Relaxed structures from a DFT study of BCl3 adsorbed on Ru(0001), with a quarter layer of O in hcp hollows (2×2)

They can include metastable forms and reference structures, such as a clean host or a free molecule. Learned potentials proposed many of the starting structures, and made any amorphous part.

A slab (BCl3O4Ru64), relaxed in r2SCAN+rVV10 with the first 32 atoms held:
72
Lattice="10.788 0 0 -5.394 9.3427 0 0 0 28" pbc="T T F"
Ru 0 1.557 5
Ru 2.697 1.557 5
Ru 5.394 1.557 5
Ru 8.091 1.557 5
Ru -1.349 3.893 5
Ru 1.349 3.893 5
Ru 4.045 3.893 5
Ru 6.743 3.893 5
Ru -2.697 6.229 5
Ru 0 6.229 5
Ru 2.697 6.229 5
Ru 5.394 6.229 5
Ru -4.045 8.564 5
Ru -1.349 8.564 5
Ru 1.349 8.564 5
Ru 4.045 8.564 5
Ru 1.349 0.779 7.126
Ru 4.045 0.779 7.126
Ru 6.743 0.779 7.126
Ru 9.44 0.779 7.126
Ru 0 3.114 7.126
Ru 2.697 3.114 7.126
Ru 5.394 3.114 7.126
Ru 8.091 3.114 7.126
Ru -1.349 5.45 7.126
Ru 1.349 5.45 7.126
Ru 4.045 5.45 7.126
Ru 6.743 5.45 7.126
Ru -2.697 7.786 7.126
Ru 0 7.786 7.126
Ru 2.697 7.786 7.126
Ru 5.394 7.786 7.126
Ru 0.003 1.553 9.207
Ru 5.404 1.558 9.214
Ru -2.691 6.216 9.217
Ru 2.702 6.223 9.224
Ru 2.7 1.532 9.281
Ru 8.095 1.531 9.282
Ru -1.323 3.902 9.284
Ru 1.326 3.893 9.256
Ru 4.071 3.895 9.254
Ru 6.72 3.907 9.273
Ru -0.005 6.204 9.259
Ru 5.407 6.206 9.255
Ru -4.029 8.57 9.282
Ru -1.358 8.569 9.274
Ru 1.362 8.57 9.257
Ru 4.033 8.576 9.261
Ru 2.698 3.123 11.293
Ru 8.087 3.116 11.282
Ru 5.405 3.211 11.346
Ru 1.344 5.42 11.306
Ru 4.075 5.445 11.317
Ru 0.031 7.772 11.29
Ru 2.717 7.825 11.301
Ru 5.373 7.77 11.271
Ru 1.425 0.715 11.365
Ru 3.967 0.727 11.357
Ru 6.838 0.738 11.358
Ru 9.373 0.742 11.353
Ru -0.014 3.19 11.351
Ru -1.26 5.386 11.361
Ru 6.66 5.403 11.355
Ru -2.707 7.87 11.36
O 0.004 1.555 12.487
O 5.406 1.578 12.454
O -2.696 6.207 12.467
O 2.669 5.841 12.988
Cl 0.212 7.851 13.584
Cl 2.716 3.239 13.812
B 3.172 5.018 13.899
Cl 4.178 5.498 15.235

A slab (BCl3O4Ru64), relaxed in r2SCAN+rVV10 with the first 32 atoms held:
72
Lattice="10.788 0 0 -5.394 9.3427 0 0 0 28" pbc="T T F"
Ru 0 1.557 5
Ru 2.697 1.557 5
Ru 5.394 1.557 5
Ru 8.091 1.557 5
Ru -1.349 3.893 5
Ru 1.349 3.893 5
Ru 4.045 3.893 5
Ru 6.743 3.893 5
Ru -2.697 6.229 5
Ru 0 6.229 5
Ru 2.697 6.229 5
Ru 5.394 6.229 5
Ru -4.045 8.564 5
Ru -1.349 8.564 5
Ru 1.349 8.564 5
Ru 4.045 8.564 5
Ru 1.349 0.779 7.126
Ru 4.045 0.779 7.126
Ru 6.743 0.779 7.126
Ru 9.44 0.779 7.126
Ru 0 3.114 7.126
Ru 2.697 3.114 7.126
Ru 5.394 3.114 7.126
Ru 8.091 3.114 7.126
Ru -1.349 5.45 7.126
Ru 1.349 5.45 7.126
Ru 4.045 5.45 7.126
Ru 6.743 5.45 7.126
Ru -2.697 7.786 7.126
Ru 0 7.786 7.126
Ru 2.697 7.786 7.126
Ru 5.394 7.786 7.126
Ru 0.006 1.548 9.218
Ru 5.394 1.55 9.246
Ru 8.108 1.534 9.245
Ru 6.732 3.915 9.246
Ru -2.694 6.23 9.216
Ru 2.711 6.232 9.215
Ru 2.699 1.543 9.262
Ru -1.324 3.905 9.281
Ru 1.338 3.897 9.284
Ru 4.054 3.905 9.265
Ru 0.002 6.212 9.287
Ru 5.394 6.199 9.273
Ru -4.02 8.574 9.262
Ru -1.363 8.566 9.253
Ru 1.37 8.557 9.258
Ru 4.017 8.576 9.269
Ru 1.408 0.72 11.333
Ru 9.387 0.722 11.348
Ru 4.017 0.751 11.317
Ru 6.786 0.77 11.306
Ru 2.723 3.105 11.312
Ru 8.06 3.094 11.268
Ru 5.429 3.151 11.295
Ru 6.672 5.444 11.348
Ru 0.005 7.814 11.274
Ru 5.389 7.787 11.267
Ru -2.711 7.856 11.336
Ru -0.004 3.206 11.364
Ru -1.262 5.409 11.371
Ru 1.27 5.413 11.362
Ru 4.139 5.42 11.353
Ru 2.705 7.876 11.359
O 0.011 1.55 12.484
O -2.685 6.236 12.492
O 2.702 6.229 12.482
Cl 6.776 2.358 13.235
O 4.04 0.667 13.359
Cl 2.76 3.069 13.782
B 3.639 1.494 14.265
Cl 3.817 1.326 15.997

A slab (BCl3O4Ru64), relaxed in rev-vdW-DF2 with the first 32 atoms held:
72
Lattice="10.8452 0 0 -5.4226 9.3922 0 0 0 28.1484" pbc="T T F"
Ru 0 1.565 5.027
Ru 2.711 1.565 5.027
Ru 5.423 1.565 5.027
Ru 8.134 1.565 5.027
Ru -1.356 3.914 5.027
Ru 1.356 3.914 5.027
Ru 4.066 3.914 5.027
Ru 6.779 3.914 5.027
Ru -2.711 6.262 5.027
Ru 0 6.262 5.027
Ru 2.711 6.262 5.027
Ru 5.423 6.262 5.027
Ru -4.066 8.609 5.027
Ru -1.356 8.609 5.027
Ru 1.356 8.609 5.027
Ru 4.066 8.609 5.027
Ru 1.356 0.783 7.164
Ru 4.066 0.783 7.164
Ru 6.779 0.783 7.164
Ru 9.49 0.783 7.164
Ru 0 3.131 7.164
Ru 2.711 3.131 7.164
Ru 5.423 3.131 7.164
Ru 8.134 3.131 7.164
Ru -1.356 5.479 7.164
Ru 1.356 5.479 7.164
Ru 4.066 5.479 7.164
Ru 6.779 5.479 7.164
Ru -2.711 7.827 7.164
Ru 0 7.827 7.164
Ru 2.711 7.827 7.164
Ru 5.423 7.827 7.164
Ru 0.005 1.561 9.244
Ru 2.706 1.538 9.327
Ru 8.136 1.538 9.306
Ru 5.427 1.564 9.279
Ru -1.336 3.932 9.31
Ru 1.344 3.923 9.32
Ru 4.08 3.925 9.327
Ru 6.753 3.93 9.308
Ru 0.007 6.23 9.315
Ru 5.42 6.238 9.321
Ru -2.704 6.264 9.285
Ru 2.719 6.258 9.262
Ru -4.052 8.622 9.32
Ru -1.384 8.624 9.31
Ru 1.384 8.619 9.31
Ru 4.05 8.619 9.312
Ru 8.134 3.129 11.318
Ru 0.024 7.812 11.316
Ru 5.415 7.831 11.341
Ru 4.051 0.729 11.426
Ru 6.886 0.73 11.406
Ru 9.413 0.74 11.401
Ru 2.706 3.115 11.39
Ru -0.014 3.228 11.392
Ru 5.436 3.244 11.399
Ru -1.262 5.424 11.417
Ru 1.287 5.442 11.414
Ru 4.149 5.442 11.423
Ru 6.695 5.432 11.41
Ru -2.702 7.874 11.439
Ru 2.715 7.909 11.415
Ru 1.406 0.744 11.479
O -0.112 1.64 12.549
O 5.521 1.631 12.524
O -2.717 6.187 12.551
O 2.72 6.258 12.568
B 2.05 0.769 13.563
Cl -1.759 9.016 13.665
Cl 2.614 2.591 13.839
Cl 0.952 0.189 14.855

A slab (BCl3O4Ru64), relaxed in vdW-DF2 with the first 32 atoms held:
72
Lattice="11.1785 0 0 -5.5893 9.6809 0 0 0 29.0136" pbc="T T F"
Ru 0 1.613 5.181
Ru 2.795 1.613 5.181
Ru 5.589 1.613 5.181
Ru 8.384 1.613 5.181
Ru -1.398 4.034 5.181
Ru 1.398 4.034 5.181
Ru 4.191 4.034 5.181
Ru 6.987 4.034 5.181
Ru -2.795 6.455 5.181
Ru 0 6.455 5.181
Ru 2.795 6.455 5.181
Ru 5.589 6.455 5.181
Ru -4.191 8.874 5.181
Ru -1.398 8.874 5.181
Ru 1.398 8.874 5.181
Ru 4.191 8.874 5.181
Ru 1.398 0.807 7.384
Ru 4.191 0.807 7.384
Ru 6.987 0.807 7.384
Ru 9.782 0.807 7.384
Ru 0 3.227 7.384
Ru 2.795 3.227 7.384
Ru 5.589 3.227 7.384
Ru 8.384 3.227 7.384
Ru -1.398 5.647 7.384
Ru 1.398 5.647 7.384
Ru 4.191 5.647 7.384
Ru 6.987 5.647 7.384
Ru -2.795 8.068 7.384
Ru 0 8.068 7.384
Ru 2.795 8.068 7.384
Ru 5.589 8.068 7.384
Ru 0.01 1.605 9.525
Ru 2.803 6.45 9.538
Ru 2.781 1.576 9.638
Ru 5.588 1.606 9.566
Ru 8.385 1.583 9.591
Ru 1.386 4.043 9.612
Ru 4.206 4.048 9.625
Ru -1.378 4.06 9.597
Ru 6.957 4.054 9.596
Ru 0.009 6.416 9.604
Ru 5.586 6.423 9.609
Ru -2.785 6.458 9.556
Ru -4.175 8.902 9.591
Ru -1.427 8.892 9.597
Ru 1.432 8.886 9.598
Ru 4.17 8.885 9.597
Ru 2.785 3.217 11.737
Ru 8.381 3.228 11.654
Ru -0.02 3.341 11.739
Ru -2.798 8.118 11.74
Ru 0.021 8.052 11.653
Ru 5.59 8.082 11.672
Ru 4.168 0.726 11.804
Ru 7.118 0.747 11.757
Ru 9.695 0.756 11.75
Ru 5.607 3.36 11.752
Ru -1.292 5.592 11.773
Ru 1.311 5.604 11.766
Ru 4.291 5.608 11.781
Ru 6.894 5.602 11.766
Ru 2.8 8.163 11.767
Ru 1.496 0.742 11.903
O -0.118 1.691 12.878
O 5.707 1.683 12.852
O -2.792 6.421 12.896
O 2.801 6.449 12.906
B 2.165 0.855 14.09
Cl 2.595 2.778 14.297
Cl -1.785 9.575 14.366
Cl 0.938 0.301 15.299

A slab (BCl3O4Ru64), relaxed in rev-vdW-DF2 with the first 32 atoms held:
72
Lattice="10.8452 0 0 -5.4226 9.3922 0 0 0 28.1484" pbc="T T F"
Ru 0 1.565 5.027
Ru 2.711 1.565 5.027
Ru 5.423 1.565 5.027
Ru 8.134 1.565 5.027
Ru -1.356 3.914 5.027
Ru 1.356 3.914 5.027
Ru 4.066 3.914 5.027
Ru 6.779 3.914 5.027
Ru -2.711 6.262 5.027
Ru 0 6.262 5.027
Ru 2.711 6.262 5.027
Ru 5.423 6.262 5.027
Ru -4.066 8.609 5.027
Ru -1.356 8.609 5.027
Ru 1.356 8.609 5.027
Ru 4.066 8.609 5.027
Ru 1.356 0.783 7.164
Ru 4.066 0.783 7.164
Ru 6.779 0.783 7.164
Ru 9.49 0.783 7.164
Ru 0 3.131 7.164
Ru 2.711 3.131 7.164
Ru 5.423 3.131 7.164
Ru 8.134 3.131 7.164
Ru -1.356 5.479 7.164
Ru 1.356 5.479 7.164
Ru 4.066 5.479 7.164
Ru 6.779 5.479 7.164
Ru -2.711 7.827 7.164
Ru 0 7.827 7.164
Ru 2.711 7.827 7.164
Ru 5.423 7.827 7.164
Ru 8.15 1.544 9.292
Ru 0.006 1.557 9.266
Ru 2.713 1.552 9.312
Ru 5.421 1.558 9.296
Ru -1.333 3.925 9.328
Ru 1.345 3.917 9.331
Ru 4.074 3.925 9.314
Ru 6.768 3.935 9.295
Ru 0.001 6.247 9.334
Ru 5.422 6.234 9.319
Ru -2.709 6.263 9.265
Ru 2.724 6.264 9.265
Ru -4.043 8.619 9.309
Ru -1.369 8.611 9.302
Ru 1.375 8.603 9.305
Ru 4.04 8.621 9.315
Ru 8.104 3.111 11.33
Ru 5.418 7.828 11.328
Ru 0.005 7.855 11.335
Ru 1.411 0.723 11.392
Ru 9.44 0.727 11.407
Ru 4.04 0.757 11.382
Ru 6.819 0.772 11.365
Ru 2.736 3.122 11.375
Ru -0.006 3.22 11.422
Ru 5.455 3.166 11.356
Ru -1.271 5.439 11.431
Ru 1.278 5.444 11.42
Ru 4.158 5.451 11.412
Ru 6.709 5.476 11.407
Ru -2.727 7.895 11.396
Ru 2.718 7.915 11.418
O 2.714 6.261 12.549
O 0.01 1.56 12.552
O -2.699 6.268 12.562
Cl 6.812 2.369 13.29
O 4.06 0.685 13.429
Cl 2.758 3.09 13.85
B 3.628 1.504 14.338
Cl 3.759 1.311 16.079

A slab (BCl3O4Ru64), relaxed in vdW-DF2 with the first 32 atoms held:
72
Lattice="11.1785 0 0 -5.5893 9.6809 0 0 0 29.0136" pbc="T T F"
Ru 0 1.613 5.181
Ru 2.795 1.613 5.181
Ru 5.589 1.613 5.181
Ru 8.384 1.613 5.181
Ru -1.398 4.034 5.181
Ru 1.398 4.034 5.181
Ru 4.191 4.034 5.181
Ru 6.987 4.034 5.181
Ru -2.795 6.455 5.181
Ru 0 6.455 5.181
Ru 2.795 6.455 5.181
Ru 5.589 6.455 5.181
Ru -4.191 8.874 5.181
Ru -1.398 8.874 5.181
Ru 1.398 8.874 5.181
Ru 4.191 8.874 5.181
Ru 1.398 0.807 7.384
Ru 4.191 0.807 7.384
Ru 6.987 0.807 7.384
Ru 9.782 0.807 7.384
Ru 0 3.227 7.384
Ru 2.795 3.227 7.384
Ru 5.589 3.227 7.384
Ru 8.384 3.227 7.384
Ru -1.398 5.647 7.384
Ru 1.398 5.647 7.384
Ru 4.191 5.647 7.384
Ru 6.987 5.647 7.384
Ru -2.795 8.068 7.384
Ru 0 8.068 7.384
Ru 2.795 8.068 7.384
Ru 5.589 8.068 7.384
Ru 0.007 1.605 9.542
Ru -2.792 6.457 9.54
Ru 2.808 6.457 9.54
Ru 2.797 1.598 9.603
Ru 5.586 1.604 9.586
Ru 8.401 1.589 9.578
Ru -1.372 4.048 9.623
Ru 1.386 4.038 9.626
Ru 4.2 4.046 9.606
Ru 6.975 4.058 9.579
Ru 0.001 6.436 9.625
Ru 5.587 6.421 9.608
Ru -4.162 8.886 9.598
Ru -1.414 8.878 9.588
Ru 1.419 8.87 9.594
Ru 4.159 8.888 9.603
Ru 1.469 0.735 11.744
Ru 4.156 0.776 11.738
Ru 7.041 0.786 11.714
Ru 2.822 3.218 11.724
Ru 8.351 3.207 11.669
Ru 5.624 3.279 11.699
Ru 0.005 8.101 11.677
Ru 5.582 8.069 11.667
Ru -2.81 8.154 11.749
Ru 9.715 0.741 11.758
Ru -0.005 3.333 11.778
Ru -1.298 5.601 11.787
Ru 1.307 5.608 11.775
Ru 4.302 5.607 11.766
Ru 6.903 5.639 11.757
Ru 2.798 8.177 11.773
O 0.01 1.604 12.883
O -2.785 6.462 12.898
O 2.807 6.457 12.883
Cl 7.041 2.454 13.743
O 4.186 0.741 13.846
Cl 2.877 3.16 14.335
B 3.785 1.539 14.783
Cl 3.974 1.33 16.532

A slab (O4Ru64), relaxed in r2SCAN+rVV10 with the first 32 atoms held:
68
Lattice="10.788 0 0 -5.394 9.3427 0 0 0 24" pbc="T T F"
Ru 0 1.557 5
Ru 2.697 1.557 5
Ru 5.394 1.557 5
Ru 8.091 1.557 5
Ru -1.349 3.893 5
Ru 1.349 3.893 5
Ru 4.045 3.893 5
Ru 6.743 3.893 5
Ru -2.697 6.229 5
Ru 0 6.229 5
Ru 2.697 6.229 5
Ru 5.394 6.229 5
Ru -4.045 8.564 5
Ru -1.349 8.564 5
Ru 1.349 8.564 5
Ru 4.045 8.564 5
Ru 1.349 0.779 7.126
Ru 4.045 0.779 7.126
Ru 6.743 0.779 7.126
Ru 9.44 0.779 7.126
Ru 0 3.114 7.126
Ru 2.697 3.114 7.126
Ru 5.394 3.114 7.126
Ru 8.091 3.114 7.126
Ru -1.349 5.45 7.126
Ru 1.349 5.45 7.126
Ru 4.045 5.45 7.126
Ru 6.743 5.45 7.126
Ru -2.697 7.786 7.126
Ru 0 7.786 7.126
Ru 2.697 7.786 7.126
Ru 5.394 7.786 7.126
Ru 0.006 1.553 9.209
Ru 4.06 3.905 9.246
Ru -2.704 6.235 9.225
Ru 2.704 6.229 9.211
Ru -1.364 8.567 9.217
Ru 2.708 1.532 9.267
Ru 8.112 1.544 9.252
Ru 5.388 1.554 9.259
Ru -1.33 3.888 9.272
Ru 1.33 3.903 9.273
Ru 6.73 3.907 9.251
Ru 0.009 6.216 9.288
Ru 5.396 6.2 9.273
Ru -4.012 8.566 9.284
Ru 1.368 8.559 9.26
Ru 4.023 8.576 9.269
Ru 1.385 0.754 11.339
Ru 6.811 0.79 11.29
Ru 2.747 3.082 11.274
Ru 5.378 3.127 11.3
Ru 8.049 3.09 11.27
Ru 0.038 7.803 11.34
Ru 5.41 7.783 11.272
Ru 9.363 0.727 11.362
Ru 4.038 0.865 11.365
Ru 0.007 3.203 11.369
Ru -1.278 5.376 11.368
Ru 1.269 5.414 11.365
Ru 4.125 5.402 11.359
Ru 6.669 5.41 11.358
Ru -2.743 7.816 11.403
Ru 2.685 7.875 11.357
O -0.009 1.558 12.494
O -2.69 6.12 12.529
O 2.703 6.228 12.486
O -1.275 8.625 12.543
